Relaxed surfaces of NiIrO4 (Cmmm)

Miller indices refer to the conventional cell with roughly a = 6.4 Å, b = 6.5 Å, c = 3.1 Å. A slab's termination, or an adsorbate's site, needn't be the most stable one. Unless it was free, the lattice is the bulk crystal's, which may come from another functional.

A (111) slab (6 Ir, 6 Ni and 24 O atoms), relaxed in RPBE:
36
Lattice="7.0127 0 0 1.3698 7.1622 0 0 0 21.0336" pbc="T T F"
O 4.589 2.782 7.212
O 1.767 6.363 7.212
O 2.723 0.748 7.252
O 6.914 4.329 7.252
Ni 2.871 2.519 8.041
Ir 6.259 2.767 7.978
Ni 7.062 6.1 8.041
Ir 3.438 6.348 7.978
O 0.956 2.237 8.635
O 5.147 5.818 8.634
O 5.622 0.845 8.708
O 2.801 4.426 8.708
O 3.242 1.767 9.805
O 5.626 3.14 9.775
O 7.433 5.348 9.804
O 2.805 6.721 9.775
Ni 1.452 1.423 10.517
Ir 4.958 1.423 10.517
Ir 2.137 5.004 10.517
Ni 5.643 5.004 10.517
O 6.674 1.079 11.229
O 3.853 4.66 11.229
O 1.469 3.286 11.258
O 5.66 6.867 11.258
O 4.294 2.001 12.325
O 1.472 5.582 12.325
O 1.947 0.608 12.399
O 6.138 4.189 12.399
Ni 7.045 0.326 12.992
Ni 4.223 3.908 12.992
Ir 3.657 0.078 13.056
Ir 0.835 3.659 13.056
O 5.327 0.063 13.822
O 7.193 2.097 13.782
O 2.506 3.644 13.822
O 4.371 5.678 13.782

A (111) slab with Cl added as an adsorbate (1 Cl, 6 Ir, 6 Ni and 24 O atoms, net moment 0.5 μB), relaxed in RPBE with the first 20 atoms held:
37
Lattice="7.0127 0 0 1.3698 7.1622 0 0 0 21.0336" pbc="T T F"
O 2.723 0.748 6.002
O 4.589 2.782 5.962
O 6.914 4.329 6.002
O 1.767 6.363 5.962
Ir 6.259 2.767 6.728
Ir 3.438 6.348 6.728
Ni 2.871 2.519 6.791
Ni 7.062 6.1 6.791
O 0.956 2.237 7.385
O 5.147 5.818 7.384
O 5.622 0.845 7.458
O 2.801 4.426 7.458
O 5.626 3.14 8.525
O 2.805 6.721 8.525
O 3.242 1.767 8.555
O 7.433 5.348 8.554
Ni 1.452 1.423 9.267
Ir 4.958 1.423 9.267
Ir 2.137 5.004 9.267
Ni 5.643 5.004 9.267
O 6.674 1.103 9.966
O 1.463 3.288 10.004
O 3.857 4.643 9.963
O 5.657 6.869 10.032
O 1.934 0.591 11.112
O 4.291 2.019 11.095
O 6.149 4.191 11.127
O 1.486 5.601 11.055
Ni 0.088 0.335 11.712
Ni 4.255 3.986 11.739
Ir 0.846 3.676 11.798
Ir 3.683 0.189 11.889
O 5.435 0.028 12.505
O 7.229 2.099 12.502
O 4.425 5.693 12.505
O 2.503 3.718 12.556
Cl 3.061 1.081 13.96
